Relaxed surfaces of V6SiC4 (P63/mmc)

Miller indices refer to the conventional cell with roughly a = 2.9 Å, c = 30.3 Å. A slab's termination, or an adsorbate's site, needn't be the most stable one. Unless it was free, the lattice is the bulk crystal's, which may come from another functional.

A (0001) slab (8 C, 2 Si and 12 V atoms), relaxed in r2SCAN:
22
Lattice="2.9242 0 0 -1.4621 2.5325 0 0 0 42.8447" pbc="T T F"
V 0 1.688 7.348
C 0 0 8.309
V 1.462 0.844 9.596
C 0 1.688 10.794
V 0 0 11.883
Si 1.462 0.844 13.792
V 0 0 15.713
C 0 1.688 16.798
V 1.462 0.844 18.014
C 0 0 19.257
V 0 1.688 20.311
V 1.462 0.844 22.534
C 0 0 23.588
V 0 1.688 24.83
C 1.462 0.844 26.047
V 0 0 27.131
Si 0 1.688 29.052
V 0 0 30.962
C 1.462 0.844 32.051
V 0 1.688 33.249
C 0 0 34.535
V 1.462 0.844 35.497

A (0001) slab with H added as an adsorbate (56 C, 1 H, 14 Si and 84 V atoms), relaxed in r2SCAN with the first 77 atoms held:
155
Lattice="-1.4621 7.5974 0 -7.3106 2.5325 0 0 0 42.8447" pbc="T T F"
V -2.924 1.688 6.098
V -7.311 4.221 6.098
V -4.386 4.221 6.098
V -1.462 4.221 6.098
V -5.848 6.753 6.098
V -2.924 6.753 6.098
V -7.311 9.286 6.098
C 0 0 7.059
C -4.386 2.532 7.059
C -1.462 2.532 7.059
C -5.848 5.065 7.059
C -2.924 5.065 7.059
C -7.311 7.597 7.059
C -4.386 7.597 7.059
V -1.462 0.844 8.346
V -5.848 3.377 8.346
V -2.924 3.377 8.346
V -7.311 5.909 8.346
V -4.386 5.909 8.346
V -1.462 5.909 8.346
V -5.848 8.442 8.346
C -2.924 1.688 9.544
C -7.311 4.221 9.544
C -4.386 4.221 9.544
C -1.462 4.221 9.544
C -5.848 6.753 9.544
C -2.924 6.753 9.544
C -7.311 9.286 9.544
V 0 0 10.633
V -4.386 2.532 10.633
V -1.462 2.532 10.633
V -5.848 5.065 10.633
V -2.924 5.065 10.633
V -7.311 7.597 10.633
V -4.386 7.597 10.633
Si -1.462 0.844 12.542
Si -5.848 3.377 12.542
Si -2.924 3.377 12.542
Si -7.311 5.909 12.542
Si -4.386 5.909 12.542
Si -1.462 5.909 12.542
Si -5.848 8.442 12.542
V 0 0 14.463
V -4.386 2.532 14.463
V -1.462 2.532 14.463
V -5.848 5.065 14.463
V -2.924 5.065 14.463
V -7.311 7.597 14.463
V -4.386 7.597 14.463
C -2.924 1.688 15.548
C -7.311 4.221 15.548
C -4.386 4.221 15.548
C -1.462 4.221 15.548
C -5.848 6.753 15.548
C -2.924 6.753 15.548
C -7.311 9.286 15.548
V -1.462 0.844 16.764
V -5.848 3.377 16.764
V -2.924 3.377 16.764
V -7.311 5.909 16.764
V -4.386 5.909 16.764
V -1.462 5.909 16.764
V -5.848 8.442 16.764
C 0 0 18.007
C -4.386 2.532 18.007
C -1.462 2.532 18.007
C -5.848 5.065 18.007
C -2.924 5.065 18.007
C -7.311 7.597 18.007
C -4.386 7.597 18.007
V -2.924 1.688 19.061
V -7.311 4.221 19.061
V -4.386 4.221 19.061
V -1.462 4.221 19.061
V -5.848 6.753 19.061
V -2.924 6.753 19.061
V -7.311 9.286 19.061
V -1.462 0.844 21.278
V -5.848 3.377 21.278
V -2.924 3.377 21.278
V -7.311 5.909 21.278
V -4.386 5.909 21.278
V -1.462 5.909 21.278
V -5.848 8.442 21.278
C 0 0 22.335
C -4.386 2.532 22.335
C -1.462 2.532 22.335
C -5.848 5.065 22.335
C -2.924 5.065 22.335
C -7.311 7.597 22.335
C -4.386 7.597 22.335
V -2.924 1.688 23.578
V -7.311 4.221 23.577
V -4.386 4.22 23.577
V -1.462 4.221 23.577
V -5.848 6.754 23.577
V -2.924 6.753 23.577
V -7.31 9.286 23.577
C -1.463 0.844 24.794
C -5.848 3.376 24.793
C -2.924 3.376 24.794
C -7.311 5.909 24.793
C -4.386 5.91 24.793
C -1.462 5.909 24.793
C -5.848 8.442 24.794
V 0.001 0 25.879
V -4.386 2.532 25.881
V -1.462 2.533 25.881
V -5.848 5.065 25.876
V -2.924 5.065 25.879
V -7.311 7.597 25.879
V -4.386 7.598 25.881
Si -2.924 1.688 27.797
Si -7.306 4.22 27.798
Si -4.388 4.225 27.798
Si -1.465 4.222 27.798
Si -5.852 6.749 27.798
Si -2.922 6.755 27.798
Si -7.31 9.282 27.798
V 0 0 29.706
V -4.388 2.534 29.702
V -1.46 2.533 29.702
V -5.848 5.065 29.707
V -2.925 5.065 29.706
V -7.31 7.597 29.706
V -4.387 7.595 29.702
C -1.461 0.843 30.796
C -5.847 3.375 30.798
C -2.924 3.378 30.796
C -7.313 5.909 30.798
C -4.386 5.911 30.798
C -1.462 5.909 30.796
C -5.85 8.441 30.796
V -2.924 1.688 31.98
V -7.314 4.217 32.002
V -4.382 4.22 32.002
V -1.466 4.224 32.003
V -5.85 6.758 32.002
V -2.92 6.755 32.003
V -7.311 9.281 32.003
C -4.393 2.537 33.266
C -1.455 2.536 33.266
C -5.848 5.065 33.28
C -2.923 5.073 33.287
C -7.319 7.595 33.287
C -4.387 7.589 33.266
C -8.766 10.124 33.287
V -1.495 0.863 34.259
V -2.924 3.339 34.259
V -5.856 3.38 34.25
V -7.304 5.914 34.25
V -4.386 5.901 34.25
V -1.462 5.909 34.254
V -5.816 8.46 34.259
H -2.924 1.688 35.267

A (0001) slab with H added as an adsorbate (56 C, 1 H, 14 Si and 84 V atoms), relaxed in r2SCAN with the first 77 atoms held:
155
Lattice="-1.4621 7.5974 0 -7.3106 2.5325 0 0 0 42.8447" pbc="T T F"
V -2.924 1.688 6.098
V -7.311 4.221 6.098
V -4.386 4.221 6.098
V -1.462 4.221 6.098
V -5.848 6.753 6.098
V -2.924 6.753 6.098
V -7.311 9.286 6.098
C 0 0 7.059
C -4.386 2.532 7.059
C -1.462 2.532 7.059
C -5.848 5.065 7.059
C -2.924 5.065 7.059
C -7.311 7.597 7.059
C -4.386 7.597 7.059
V -1.462 0.844 8.346
V -5.848 3.377 8.346
V -2.924 3.377 8.346
V -7.311 5.909 8.346
V -4.386 5.909 8.346
V -1.462 5.909 8.346
V -5.848 8.442 8.346
C -2.924 1.688 9.544
C -7.311 4.221 9.544
C -4.386 4.221 9.544
C -1.462 4.221 9.544
C -5.848 6.753 9.544
C -2.924 6.753 9.544
C -7.311 9.286 9.544
V 0 0 10.633
V -4.386 2.532 10.633
V -1.462 2.532 10.633
V -5.848 5.065 10.633
V -2.924 5.065 10.633
V -7.311 7.597 10.633
V -4.386 7.597 10.633
Si -1.462 0.844 12.542
Si -5.848 3.377 12.542
Si -2.924 3.377 12.542
Si -7.311 5.909 12.542
Si -4.386 5.909 12.542
Si -1.462 5.909 12.542
Si -5.848 8.442 12.542
V 0 0 14.463
V -4.386 2.532 14.463
V -1.462 2.532 14.463
V -5.848 5.065 14.463
V -2.924 5.065 14.463
V -7.311 7.597 14.463
V -4.386 7.597 14.463
C -2.924 1.688 15.548
C -7.311 4.221 15.548
C -4.386 4.221 15.548
C -1.462 4.221 15.548
C -5.848 6.753 15.548
C -2.924 6.753 15.548
C -7.311 9.286 15.548
V -1.462 0.844 16.764
V -5.848 3.377 16.764
V -2.924 3.377 16.764
V -7.311 5.909 16.764
V -4.386 5.909 16.764
V -1.462 5.909 16.764
V -5.848 8.442 16.764
C 0 0 18.007
C -4.386 2.532 18.007
C -1.462 2.532 18.007
C -5.848 5.065 18.007
C -2.924 5.065 18.007
C -7.311 7.597 18.007
C -4.386 7.597 18.007
V -2.924 1.688 19.061
V -7.311 4.221 19.061
V -4.386 4.221 19.061
V -1.462 4.221 19.061
V -5.848 6.753 19.061
V -2.924 6.753 19.061
V -7.311 9.286 19.061
V -1.462 0.844 21.28
V -5.848 3.377 21.28
V -2.924 3.376 21.28
V -7.311 5.909 21.279
V -4.386 5.909 21.28
V -1.462 5.909 21.28
V -5.849 8.442 21.28
C 0 0 22.337
C -4.386 2.532 22.337
C -1.462 2.532 22.337
C -5.848 5.065 22.337
C -2.924 5.065 22.337
C -7.311 7.597 22.337
C -4.386 7.597 22.337
V -2.925 1.688 23.579
V -7.311 4.22 23.579
V -4.386 4.22 23.579
V -1.463 4.221 23.579
V -5.848 6.754 23.579
V -2.924 6.753 23.58
V -7.31 9.286 23.579
C -1.462 0.844 24.796
C -5.848 3.376 24.796
C -2.925 3.377 24.796
C -7.311 5.909 24.794
C -4.386 5.909 24.796
C -1.462 5.909 24.796
C -5.848 8.442 24.796
V 0 -0.001 25.884
V -4.386 2.532 25.884
V -1.462 2.533 25.88
V -5.849 5.065 25.88
V -2.925 5.065 25.884
V -7.31 7.597 25.88
V -4.386 7.598 25.884
Si -2.918 1.692 27.801
Si -7.309 4.223 27.801
Si -4.393 4.224 27.801
Si -1.461 4.218 27.801
Si -5.852 6.753 27.801
Si -2.924 6.753 27.8
Si -7.31 9.278 27.801
V -0.001 0 29.707
V -4.386 2.532 29.703
V -1.458 2.532 29.712
V -5.85 5.069 29.712
V -2.924 5.066 29.707
V -7.313 7.594 29.712
V -4.386 7.597 29.707
C -1.454 0.84 30.798
C -5.849 3.377 30.8
C -2.923 3.377 30.8
C -7.311 5.909 30.81
C -4.386 5.918 30.798
C -1.47 5.904 30.798
C -5.848 8.44 30.8
V -2.914 1.683 31.996
V -7.31 4.218 32.006
V -4.386 4.232 31.996
V -1.465 4.222 32.006
V -5.846 6.755 32.006
V -2.924 6.753 32.004
V -7.321 9.28 31.996
C -4.386 2.532 33.165
C -1.467 2.53 33.301
C -5.844 5.062 33.301
C -2.935 5.06 33.303
C -7.31 7.603 33.301
C -4.386 7.609 33.303
C -8.763 10.123 33.303
V -1.452 0.845 34.257
V -5.793 3.345 34.267
V -2.979 3.345 34.267
V -7.311 5.909 34.254
V -4.392 5.917 34.257
V -1.466 5.9 34.257
V -5.849 8.505 34.267
H -4.386 2.532 35.404

A (0001) slab with OH added as an adsorbate (56 C, 1 H, 1 O, 14 Si and 84 V atoms), relaxed in r2SCAN with the first 77 atoms held:
156
Lattice="-1.4621 7.5974 0 -7.3106 2.5325 0 0 0 42.8447" pbc="T T F"
V -2.924 1.688 6.098
V -7.311 4.221 6.098
V -4.386 4.221 6.098
V -1.462 4.221 6.098
V -5.848 6.753 6.098
V -2.924 6.753 6.098
V -7.311 9.286 6.098
C 0 0 7.059
C -4.386 2.532 7.059
C -1.462 2.532 7.059
C -5.848 5.065 7.059
C -2.924 5.065 7.059
C -7.311 7.597 7.059
C -4.386 7.597 7.059
V -1.462 0.844 8.346
V -5.848 3.377 8.346
V -2.924 3.377 8.346
V -7.311 5.909 8.346
V -4.386 5.909 8.346
V -1.462 5.909 8.346
V -5.848 8.442 8.346
C -2.924 1.688 9.544
C -7.311 4.221 9.544
C -4.386 4.221 9.544
C -1.462 4.221 9.544
C -5.848 6.753 9.544
C -2.924 6.753 9.544
C -7.311 9.286 9.544
V 0 0 10.633
V -4.386 2.532 10.633
V -1.462 2.532 10.633
V -5.848 5.065 10.633
V -2.924 5.065 10.633
V -7.311 7.597 10.633
V -4.386 7.597 10.633
Si -1.462 0.844 12.542
Si -5.848 3.377 12.542
Si -2.924 3.377 12.542
Si -7.311 5.909 12.542
Si -4.386 5.909 12.542
Si -1.462 5.909 12.542
Si -5.848 8.442 12.542
V 0 0 14.463
V -4.386 2.532 14.463
V -1.462 2.532 14.463
V -5.848 5.065 14.463
V -2.924 5.065 14.463
V -7.311 7.597 14.463
V -4.386 7.597 14.463
C -2.924 1.688 15.548
C -7.311 4.221 15.548
C -4.386 4.221 15.548
C -1.462 4.221 15.548
C -5.848 6.753 15.548
C -2.924 6.753 15.548
C -7.311 9.286 15.548
V -1.462 0.844 16.764
V -5.848 3.377 16.764
V -2.924 3.377 16.764
V -7.311 5.909 16.764
V -4.386 5.909 16.764
V -1.462 5.909 16.764
V -5.848 8.442 16.764
C 0 0 18.007
C -4.386 2.532 18.007
C -1.462 2.532 18.007
C -5.848 5.065 18.007
C -2.924 5.065 18.007
C -7.311 7.597 18.007
C -4.386 7.597 18.007
V -2.924 1.688 19.061
V -7.311 4.221 19.061
V -4.386 4.221 19.061
V -1.462 4.221 19.061
V -5.848 6.753 19.061
V -2.924 6.753 19.061
V -7.311 9.286 19.061
V -1.462 0.844 21.28
V -5.849 3.377 21.28
V -2.924 3.377 21.279
V -7.31 5.909 21.28
V -4.386 5.909 21.28
V -1.462 5.909 21.28
V -5.849 8.442 21.28
C 0 0 22.337
C -4.386 2.532 22.336
C -1.462 2.533 22.336
C -5.848 5.065 22.337
C -2.924 5.065 22.336
C -7.311 7.597 22.337
C -4.386 7.597 22.337
V -2.924 1.688 23.579
V -7.31 4.221 23.579
V -4.387 4.221 23.579
V -1.462 4.221 23.579
V -5.848 6.753 23.581
V -2.924 6.754 23.579
V -7.311 9.286 23.579
C -1.462 0.844 24.795
C -5.849 3.377 24.795
C -2.924 3.377 24.794
C -7.31 5.909 24.796
C -4.387 5.909 24.796
C -1.462 5.909 24.795
C -5.849 8.441 24.796
V 0 0 25.88
V -4.386 2.533 25.88
V -1.463 2.532 25.88
V -5.849 5.065 25.884
V -2.924 5.064 25.88
V -7.311 7.598 25.884
V -4.386 7.597 25.884
Si -2.924 1.693 27.801
Si -7.317 4.22 27.8
Si -4.383 4.218 27.801
Si -1.466 4.219 27.801
Si -2.92 6.748 27.8
Si -5.848 6.753 27.798
Si -7.308 9.292 27.8
V 0 0 29.708
V -4.383 2.532 29.709
V -1.464 2.536 29.709
V -5.848 5.065 29.705
V -2.926 5.062 29.709
V -7.311 7.597 29.705
V -4.387 7.598 29.705
C -1.464 0.844 30.801
C -5.847 3.378 30.801
C -2.924 3.377 30.81
C -7.313 5.92 30.797
C -4.395 5.902 30.797
C -1.461 5.907 30.801
C -5.838 8.438 30.797
V -2.923 1.686 32.001
V -7.311 4.236 32
V -4.389 4.22 32.001
V -1.461 4.223 32.001
V -2.937 6.745 32
V -5.848 6.753 32
V -7.297 9.278 32
C 0 0 33.155
C -4.394 2.526 33.309
C -1.453 2.53 33.309
C -5.873 5.058 33.302
C -2.926 5.075 33.309
C -7.304 7.622 33.302
C -4.368 7.579 33.302
V -1.411 0.811 34.274
V -5.903 3.349 34.274
V -2.924 3.377 34.252
V -7.321 5.947 34.253
V -4.414 5.881 34.253
V -1.459 5.97 34.274
V -5.81 8.432 34.253
O 0 0 35.619
H 0 0 36.579

A (0001) slab with OH added as an adsorbate (56 C, 1 H, 1 O, 14 Si and 84 V atoms), relaxed in r2SCAN with the first 77 atoms held:
156
Lattice="-1.4621 7.5974 0 -7.3106 2.5325 0 0 0 42.8447" pbc="T T F"
V -2.924 1.688 6.098
V -7.311 4.221 6.098
V -4.386 4.221 6.098
V -1.462 4.221 6.098
V -5.848 6.753 6.098
V -2.924 6.753 6.098
V -7.311 9.286 6.098
C 0 0 7.059
C -4.386 2.532 7.059
C -1.462 2.532 7.059
C -5.848 5.065 7.059
C -2.924 5.065 7.059
C -7.311 7.597 7.059
C -4.386 7.597 7.059
V -1.462 0.844 8.346
V -5.848 3.377 8.346
V -2.924 3.377 8.346
V -7.311 5.909 8.346
V -4.386 5.909 8.346
V -1.462 5.909 8.346
V -5.848 8.442 8.346
C -2.924 1.688 9.544
C -7.311 4.221 9.544
C -4.386 4.221 9.544
C -1.462 4.221 9.544
C -5.848 6.753 9.544
C -2.924 6.753 9.544
C -7.311 9.286 9.544
V 0 0 10.633
V -4.386 2.532 10.633
V -1.462 2.532 10.633
V -5.848 5.065 10.633
V -2.924 5.065 10.633
V -7.311 7.597 10.633
V -4.386 7.597 10.633
Si -1.462 0.844 12.542
Si -5.848 3.377 12.542
Si -2.924 3.377 12.542
Si -7.311 5.909 12.542
Si -4.386 5.909 12.542
Si -1.462 5.909 12.542
Si -5.848 8.442 12.542
V 0 0 14.463
V -4.386 2.532 14.463
V -1.462 2.532 14.463
V -5.848 5.065 14.463
V -2.924 5.065 14.463
V -7.311 7.597 14.463
V -4.386 7.597 14.463
C -2.924 1.688 15.548
C -7.311 4.221 15.548
C -4.386 4.221 15.548
C -1.462 4.221 15.548
C -5.848 6.753 15.548
C -2.924 6.753 15.548
C -7.311 9.286 15.548
V -1.462 0.844 16.764
V -5.848 3.377 16.764
V -2.924 3.377 16.764
V -7.311 5.909 16.764
V -4.386 5.909 16.764
V -1.462 5.909 16.764
V -5.848 8.442 16.764
C 0 0 18.007
C -4.386 2.532 18.007
C -1.462 2.532 18.007
C -5.848 5.065 18.007
C -2.924 5.065 18.007
C -7.311 7.597 18.007
C -4.386 7.597 18.007
V -2.924 1.688 19.061
V -7.311 4.221 19.061
V -4.386 4.221 19.061
V -1.462 4.221 19.061
V -5.848 6.753 19.061
V -2.924 6.753 19.061
V -7.311 9.286 19.061
V -1.462 0.844 21.271
V -5.849 3.376 21.271
V -2.924 3.377 21.271
V -7.31 5.909 21.271
V -4.386 5.909 21.271
V -1.462 5.909 21.271
V -5.848 8.442 21.271
C 0 0 22.327
C -4.386 2.533 22.327
C -1.462 2.533 22.327
C -5.849 5.065 22.327
C -2.924 5.065 22.327
C -7.311 7.597 22.327
C -4.386 7.597 22.327
V -2.924 1.689 23.567
V -7.311 4.221 23.568
V -4.387 4.221 23.568
V -1.462 4.22 23.568
V -5.848 6.753 23.567
V -2.924 6.753 23.568
V -7.311 9.286 23.567
C -1.462 0.845 24.784
C -5.849 3.377 24.784
C -2.924 3.377 24.782
C -7.31 5.908 24.784
C -4.387 5.909 24.782
C -1.462 5.91 24.782
C -5.848 8.442 24.781
V -7.31 2.531 25.871
V -4.386 2.532 25.865
V -1.464 2.532 25.871
V -5.848 5.066 25.871
V -2.924 5.065 25.866
V -7.31 7.598 25.865
V -4.387 7.597 25.865
Si -2.928 1.683 27.784
Si -7.311 4.221 27.784
Si -4.38 4.215 27.784
Si -1.46 4.229 27.784
Si -5.851 6.76 27.784
Si -2.933 6.751 27.784
Si -7.304 9.285 27.784
V -4.385 2.532 29.696
V -1.463 2.535 29.682
V -5.846 5.065 29.682
V -2.924 5.065 29.687
V -7.311 7.599 29.696
V -4.388 7.597 29.696
V -1.464 7.596 29.682
C -1.46 0.846 30.782
C -5.851 3.378 30.782
C -2.925 3.375 30.776
C -7.31 5.906 30.782
C -4.388 5.91 30.776
C -1.46 5.91 30.776
C -5.848 8.442 30.786
V -2.92 1.681 31.992
V -7.311 4.221 31.95
V -4.396 4.22 31.988
V -1.457 4.213 31.988
V -5.857 6.753 31.992
V -2.92 6.762 31.988
V -7.307 9.293 31.992
C -1.475 2.537 33.245
C -5.838 5.074 33.245
C -2.924 5.065 33.243
C -1.46 7.584 33.245
C -4.387 2.525 33.274
C -7.303 7.601 33.274
C -4.393 7.602 33.274
V -2.953 3.393 34.227
V -4.358 5.926 34.227
V -1.462 5.876 34.227
V -1.402 0.872 34.25
V -5.903 3.415 34.25
V -7.317 5.843 34.25
V -5.848 8.442 34.25
O -7.311 4.221 35.602
H -7.311 4.221 36.56
